Relaxed structures: Pbcn W2C(010) on Cmc21 Y3GaO6(110)

3 cells of W2C(010) on 2 of Y3GaO6(110), with [001] along [001]; the film is strained by +3.9% and +0.2% in the plane and −1.9% along its normal. The learned potential PET-MAD placed the film on the substrate, for up to three pairs of terminations. DFT then relaxed up to 6 Å on each side of the interface, with the rest of the substrate held and the rest of the film rigid, and the same atoms of each slab alone.

The interface (24 C, 12 Ga, 72 O, 48 W and 36 Y atoms), relaxed in r2SCAN+rVV10:
192
Lattice="5.3959 0 0 0 14.1467 0 0 0 46.08" pbc="T T F"
O 1.513 6.769 7.061
O 1.513 13.842 7.061
O 1.373 2.819 7.304
Y 2.256 4.748 7.342
O 1.373 9.892 7.304
Y 2.256 11.822 7.342
Ga 2.205 1.254 7.793
Ga 2.205 8.328 7.793
O 3.992 1.378 8.123
O 3.992 8.451 8.123
O 3.93 4.736 8.606
O 3.93 11.809 8.606
Y 5.176 6.663 8.718
Y 5.176 13.736 8.718
O 1.176 4.93 9.165
O 1.176 12.003 9.165
Y 5.353 3.001 9.251
Y 5.353 10.075 9.251
O 1.268 1.089 9.482
O 1.268 8.162 9.482
O 3.994 6.801 10.615
O 3.994 13.874 10.615
Y 2.69 4.803 10.779
Y 2.69 11.876 10.779
O 3.917 2.923 10.988
O 3.917 9.997 10.988
O 1.214 3.186 11.288
O 1.214 10.259 11.288
Y 2.436 1.34 11.389
Y 2.436 8.413 11.389
O 1.395 6.394 12.004
O 1.395 13.467 12.004
Ga 4.977 6.576 12.165
Ga 4.977 13.649 12.165
O 4.008 5.096 12.769
O 4.008 12.169 12.769
Y 5.145 3.146 12.893
Y 5.145 10.22 12.893
O 4.201 0.837 13.229
O 4.201 7.91 13.229
O 1.503 1.512 13.768
O 1.503 8.586 13.768
Y 2.447 6.276 14.104
Y 2.447 13.35 14.104
O 1.31 4.327 14.228
O 1.31 11.4 14.228
Ga 2.279 2.847 14.832
Ga 2.279 9.92 14.832
O 4.099 3.04 14.986
O 4.099 10.113 14.986
Y 5.145 1.023 15.556
Y 5.145 8.097 15.556
O 3.918 6.235 15.724
O 3.918 13.308 15.724
O 1.22 6.527 15.956
O 1.22 13.6 15.956
Y 0 4.613 16.24
Y 0 11.686 16.24
O 1.31 2.587 16.41
O 1.31 9.661 16.41
O 4.008 1.337 17.483
O 4.008 8.41 17.483
Y 2.698 6.385 17.653
Y 2.698 13.458 17.653
O 3.918 4.471 17.937
O 3.918 11.544 17.937
O 1.22 4.762 18.169
O 1.22 11.836 18.169
Y 2.447 2.901 18.337
Y 2.447 9.974 18.337
O 1.402 0.884 18.907
O 1.402 7.958 18.907
Ga 4.977 1.077 19.061
Ga 4.977 8.151 19.061
O 4.008 6.67 19.665
O 4.008 13.744 19.665
Y 5.145 4.721 19.789
Y 5.145 11.794 19.789
O 4.201 2.412 20.125
O 4.201 9.485 20.125
O 1.503 3.087 20.664
O 1.503 10.16 20.664
Y 2.447 0.778 21
Y 2.447 7.851 21
O 1.31 5.902 21.124
O 1.31 12.975 21.124
Ga 2.271 4.417 21.686
Ga 2.277 11.474 21.7
O 4.076 4.604 21.901
O 4.086 11.675 21.979
O 3.897 0.785 22.63
Y 5.114 2.624 22.579
Y 5.173 9.674 22.583
O 3.905 7.854 22.667
O 1.236 1.103 22.832
O 1.235 8.074 22.899
Y 0.025 13.36 23.041
Y 5.393 6.189 23.134
O 1.26 4.194 23.238
O 1.403 11.073 23.277
Y 2.682 0.922 24.632
Y 2.724 7.844 24.586
O 4.048 2.812 24.651
O 3.825 5.957 24.692
O 4.203 9.904 24.697
O 1.424 13.314 24.704
O 4.171 13.333 24.873
Y 2.785 11.632 24.966
Y 2.356 4.321 25.134
O 1.113 6.313 25.144
O 1.291 2.406 25.76
Ga 4.991 2.655 26.425
O 1.182 10.873 26.431
Y 0.287 12.99 26.507
O 3.881 8.124 26.582
Ga 4.795 9.933 26.563
Y 4.867 6.196 26.671
O 3.815 11.641 27.023
O 2.452 14.138 27.06
O 2.94 4.921 27.152
C 5.211 0.074 28.431
C 0.169 4.71 28.434
W 1.782 10.462 28.423
C 5.324 9.519 28.465
W 1.659 0.982 28.576
W 3.782 3.662 28.564
W 3.444 8.393 28.601
W 3.419 13.102 28.597
W 1.94 5.713 28.717
C 2.701 2.347 29.87
W 0.877 8.238 29.875
C 2.635 11.708 29.93
W 0.953 3.534 30.042
W 4.538 5.856 30.048
W 0.846 12.98 29.994
W 4.423 1.13 30.063
C 2.71 7.103 30.052
W 4.363 10.498 30.082
W 1.76 1.128 31.44
W 3.624 3.543 31.448
C 5.381 2.343 31.512
W 1.771 5.87 31.524
C 0.018 7.11 31.489
W 3.641 8.279 31.511
W 1.714 10.574 31.46
C 5.338 11.755 31.474
W 3.574 12.965 31.464
W 4.439 1.175 32.99
W 0.925 3.484 32.997
C 2.696 4.686 33.013
W 4.479 5.884 32.977
W 0.917 8.224 33.001
C 2.669 9.426 33.016
W 4.429 10.629 33.014
W 0.884 12.941 32.966
C 2.668 14.125 33.003
W 1.754 1.198 34.476
W 3.604 3.485 34.479
C 5.377 4.699 34.459
W 1.754 5.913 34.476
W 3.604 8.2 34.479
C 5.377 9.414 34.459
W 1.754 10.629 34.476
W 3.604 12.916 34.479
C 5.377 14.13 34.459
W 4.46 1.134 35.972
C 2.678 2.34 35.969
W 0.897 3.547 35.974
W 4.46 5.849 35.972
C 2.678 7.055 35.969
W 0.897 8.262 35.974
W 4.46 10.565 35.972
C 2.678 11.771 35.969
W 0.897 12.978 35.974
W 1.747 1.171 37.473
C 5.377 2.339 37.486
W 3.613 3.507 37.471
W 1.747 5.886 37.473
C 5.377 7.054 37.486
W 3.613 8.223 37.471
W 1.747 10.602 37.473
C 5.377 11.77 37.486
W 3.613 12.938 37.471
W 4.422 0.941 38.767
W 0.939 3.74 38.768
W 4.422 5.656 38.767
W 0.939 8.456 38.768
W 4.422 10.372 38.767
W 0.939 13.171 38.768
C 2.682 4.697 39.051
C 2.682 9.412 39.051
C 2.682 14.128 39.051

The strained slab of Pbcn W2C(010) alone (24 C and 48 W atoms), relaxed in r2SCAN+rVV10:
72
Lattice="5.3959 0 0 0 14.1467 0 0 0 24" pbc="T T F"
C 0 4.705 6.644
C 0 9.421 6.644
C 0.001 14.136 6.644
W 1.78 0.896 6.901
W 3.616 3.798 6.9
W 1.78 5.611 6.901
W 3.616 8.514 6.9
W 1.78 10.327 6.901
W 3.617 13.23 6.9
C 2.698 2.348 8.178
C 2.698 7.063 8.178
C 2.698 11.779 8.178
W 4.436 1.127 8.295
W 0.96 3.567 8.295
W 4.436 5.842 8.295
W 0.96 8.283 8.295
W 4.436 10.558 8.295
W 0.96 12.999 8.295
W 1.78 1.154 9.743
C 0 2.348 9.741
W 3.616 3.542 9.742
W 1.78 5.869 9.743
C 0 7.063 9.74
W 3.616 8.257 9.742
W 1.78 10.585 9.743
C 0 11.779 9.74
W 3.616 12.973 9.742
W 4.468 1.193 11.251
W 0.928 3.502 11.251
C 2.698 4.705 11.27
W 4.468 5.909 11.251
W 0.928 8.218 11.251
C 2.698 9.42 11.27
W 4.468 10.624 11.25
W 0.928 12.933 11.251
C 2.698 14.136 11.27
W 1.773 1.204 12.737
W 3.623 3.491 12.739
C 0 4.705 12.719
W 1.773 5.92 12.737
W 3.623 8.207 12.739
C 0 9.421 12.719
W 1.773 10.635 12.737
W 3.623 12.922 12.739
C 0 14.136 12.719
W 4.479 1.14 14.232
C 2.697 2.346 14.229
W 0.916 3.553 14.235
W 4.479 5.856 14.232
C 2.697 7.062 14.229
W 0.916 8.269 14.235
W 4.479 10.571 14.232
C 2.697 11.777 14.229
W 0.916 12.984 14.235
W 1.766 1.177 15.734
C 0 2.345 15.747
W 3.632 3.514 15.731
W 1.766 5.893 15.734
C 0 7.061 15.747
W 3.632 8.229 15.731
W 1.766 10.609 15.734
C 0 11.777 15.747
W 3.632 12.945 15.731
W 4.441 0.947 17.027
W 0.959 3.747 17.029
W 4.441 5.663 17.027
W 0.959 8.462 17.029
W 4.441 10.378 17.027
W 0.959 13.178 17.029
C 2.701 4.703 17.312
C 2.701 9.419 17.312
C 2.701 14.134 17.312

The interface (24 C, 12 Ga, 72 O, 48 W and 36 Y atoms), relaxed in r2SCAN+rVV10:
192
Lattice="5.3959 0 0 0 14.1467 0 0 0 46.08" pbc="T T F"
O 1.513 6.769 7.057
O 1.513 13.842 7.057
O 1.373 2.819 7.299
Y 2.256 4.748 7.338
O 1.373 9.892 7.299
Y 2.256 11.822 7.338
Ga 2.205 1.254 7.789
Ga 2.205 8.328 7.789
O 3.992 1.378 8.119
O 3.992 8.451 8.119
O 3.93 4.736 8.602
O 3.93 11.809 8.602
Y 5.176 6.663 8.714
Y 5.176 13.736 8.714
Y 5.353 3.001 9.247
O 1.176 4.93 9.16
Y 5.353 10.075 9.247
O 1.176 12.003 9.16
O 1.268 1.089 9.478
O 1.268 8.162 9.478
O 3.994 6.801 10.611
O 3.994 13.874 10.611
Y 2.69 4.803 10.775
Y 2.69 11.876 10.775
O 3.917 2.923 10.984
O 3.917 9.997 10.984
O 1.214 3.186 11.283
O 1.214 10.259 11.283
Y 2.436 1.34 11.384
Y 2.436 8.413 11.384
O 1.395 6.394 11.999
O 1.395 13.467 11.999
Ga 4.977 6.576 12.161
Ga 4.977 13.649 12.161
O 4.008 5.096 12.765
O 4.008 12.169 12.765
Y 5.145 3.146 12.888
Y 5.145 10.22 12.888
O 4.201 0.837 13.225
O 4.201 7.91 13.225
O 1.503 1.512 13.763
O 1.503 8.586 13.763
Y 2.447 6.276 14.1
Y 2.447 13.35 14.1
O 1.31 4.327 14.223
O 1.31 11.4 14.223
Ga 2.279 2.847 14.827
Ga 2.279 9.92 14.827
O 4.099 3.04 14.981
O 4.099 10.113 14.981
Y 5.145 1.023 15.551
Y 5.145 8.097 15.551
O 3.918 6.235 15.719
O 3.918 13.308 15.719
O 1.22 6.527 15.952
O 1.22 13.6 15.952
Y 0 4.613 16.235
Y 0 11.686 16.235
O 1.31 2.587 16.405
O 1.31 9.661 16.405
O 4.008 1.337 17.479
O 4.008 8.41 17.479
Y 2.698 6.385 17.648
Y 2.698 13.458 17.648
O 3.918 4.471 17.932
O 3.918 11.544 17.932
O 1.22 4.762 18.165
O 1.22 11.836 18.165
Y 2.447 2.901 18.333
Y 2.447 9.974 18.333
O 1.402 0.884 18.903
O 1.402 7.958 18.903
Ga 4.977 1.077 19.057
Ga 4.977 8.151 19.057
O 4.008 6.67 19.661
O 4.008 13.744 19.661
Y 5.145 4.721 19.784
Y 5.145 11.794 19.784
O 4.201 2.412 20.121
O 4.201 9.485 20.121
O 1.503 3.087 20.659
O 1.503 10.16 20.659
Y 2.447 0.778 20.995
Y 2.447 7.851 20.995
O 1.31 5.902 21.119
O 1.31 12.975 21.119
Ga 2.282 4.415 21.719
Ga 2.265 11.49 21.694
O 4.102 4.602 21.945
O 4.072 11.684 21.866
Y 5.093 9.655 22.435
O 3.931 0.832 22.649
Y 5.18 2.634 22.578
O 3.905 7.782 22.581
O 1.185 8.088 22.788
O 1.272 1.066 22.892
Y 0.018 13.315 23.101
Y 0 6.186 23.151
O 1.227 11.225 23.231
O 1.406 4.145 23.342
O 3.879 9.884 24.391
Y 2.597 8.02 24.474
Y 2.772 0.867 24.618
O 3.851 13.1 24.615
O 4.16 2.895 24.665
O 3.969 6.31 24.942
O 1.245 6.311 25.03
Y 2.419 11.534 25.064
O 1.179 13.492 25.054
Y 2.577 4.587 25.264
O 1.01 9.041 25.646
Ga 5.145 10.358 25.79
Ga 4.989 2.671 26.386
O 1.411 3.042 26.405
Y 5.266 7.288 26.463
O 4.179 0.971 26.65
Y 5.062 13.027 26.609
O 2.953 12.347 27.004
O 3.815 3.967 27.233
O 3.594 8.77 27.195
W 2.316 3.094 28.548
C 0.796 6.499 28.466
C 0.581 11.271 28.478
C 0.632 1.966 28.64
W 2.424 7.774 28.698
W 4.378 9.971 28.709
W 4.384 0.793 28.777
W 4.475 5.28 28.786
W 2.25 12.472 28.768
W 1.644 5.252 29.945
W 1.555 0.631 29.99
C 3.296 1.926 30.01
C 3.406 6.559 29.984
W 5.221 7.812 30.008
W 1.542 10.043 29.976
C 3.368 11.279 29.962
W 5.108 12.608 29.966
W 5.115 3.118 30.144
C 0.674 8.94 31.546
C 0.626 13.657 31.548
W 4.222 0.764 31.637
W 2.478 3.012 31.583
C 0.69 4.273 31.579
W 4.252 5.493 31.623
W 2.501 7.7 31.566
W 4.242 10.177 31.575
W 2.439 12.387 31.602
W 1.559 0.724 33.009
W 5.143 3.025 33.046
C 3.357 4.235 33.04
W 1.585 5.446 33.023
W 5.15 7.733 33.011
C 3.357 8.94 33.024
W 1.578 10.165 33.008
W 5.128 12.443 33.012
C 3.337 13.646 33.03
W 4.272 0.65 34.575
C 0.657 1.871 34.557
W 2.44 3.09 34.572
W 4.272 5.365 34.575
C 0.657 6.587 34.557
W 2.44 7.805 34.572
W 4.272 10.081 34.575
C 0.657 11.302 34.557
W 2.44 12.521 34.572
W 1.555 0.643 35.996
C 3.357 1.872 36.019
W 5.156 3.1 35.996
W 1.555 5.359 35.996
C 3.357 6.588 36.019
W 5.156 7.816 35.996
W 1.555 10.074 35.996
C 3.357 11.303 36.019
W 5.156 12.531 35.996
W 4.3 0.809 37.599
W 2.421 2.938 37.595
C 0.661 4.228 37.564
W 4.3 5.524 37.599
W 2.421 7.654 37.595
C 0.661 8.943 37.564
W 4.3 10.24 37.599
W 2.421 12.369 37.595
C 0.661 13.659 37.564
W 1.757 0.743 38.768
W 4.964 3.003 38.772
W 1.757 5.459 38.768
W 4.964 7.718 38.772
W 1.757 10.174 38.768
W 4.964 12.434 38.772
C 3.357 4.229 39.078
C 3.357 8.945 39.078
C 3.357 13.66 39.078

The strained slab of Pbcn W2C(010) alone (24 C and 48 W atoms), relaxed in r2SCAN+rVV10:
72
Lattice="5.3959 0 0 0 14.1467 0 0 0 24" pbc="T T F"
C 0.675 1.899 6.713
C 0.676 6.615 6.713
C 0.675 11.33 6.713
W 4.468 0.648 7.02
W 2.28 3.15 7.019
W 4.468 5.364 7.02
W 2.28 7.865 7.019
W 4.468 10.079 7.02
W 2.28 12.581 7.019
W 1.604 0.62 8.182
C 3.373 1.899 8.178
W 5.143 3.178 8.182
W 1.604 5.335 8.182
C 3.373 6.615 8.178
W 5.143 7.894 8.182
W 1.604 10.051 8.182
C 3.373 11.33 8.178
W 5.143 12.609 8.182
C 0.675 4.257 9.744
C 0.675 8.972 9.744
C 0.675 13.688 9.744
W 4.24 0.796 9.792
W 2.506 3.002 9.792
W 4.24 5.511 9.792
W 2.506 7.717 9.792
W 4.24 10.227 9.792
W 2.506 12.433 9.792
W 1.58 0.755 11.216
W 5.166 3.043 11.216
C 3.373 4.257 11.231
W 1.58 5.471 11.216
W 5.166 7.758 11.217
C 3.373 8.973 11.231
W 1.58 10.186 11.216
W 5.166 12.474 11.216
C 3.373 13.688 11.231
W 4.289 0.678 12.773
C 0.674 1.899 12.755
W 2.457 3.118 12.769
W 4.289 5.393 12.773
C 0.674 6.615 12.755
W 2.457 7.833 12.769
W 4.289 10.109 12.773
C 0.674 11.33 12.755
W 2.457 12.549 12.769
W 1.572 0.671 14.194
C 3.374 1.9 14.217
W 5.173 3.128 14.194
W 1.572 5.387 14.194
C 3.374 6.615 14.217
W 5.173 7.844 14.194
W 1.572 10.102 14.194
C 3.374 11.331 14.217
W 5.173 12.559 14.194
W 4.317 0.837 15.796
W 2.438 2.966 15.792
C 0.678 4.256 15.762
W 4.317 5.552 15.796
W 2.438 7.682 15.792
C 0.678 8.971 15.762
W 4.317 10.268 15.796
W 2.438 12.397 15.792
C 0.678 13.687 15.762
W 1.774 0.771 16.966
W 4.981 3.031 16.969
W 1.774 5.487 16.966
W 4.981 7.746 16.969
W 1.774 10.202 16.966
W 4.981 12.462 16.969
C 3.375 4.257 17.276
C 3.375 8.973 17.276
C 3.375 13.688 17.276
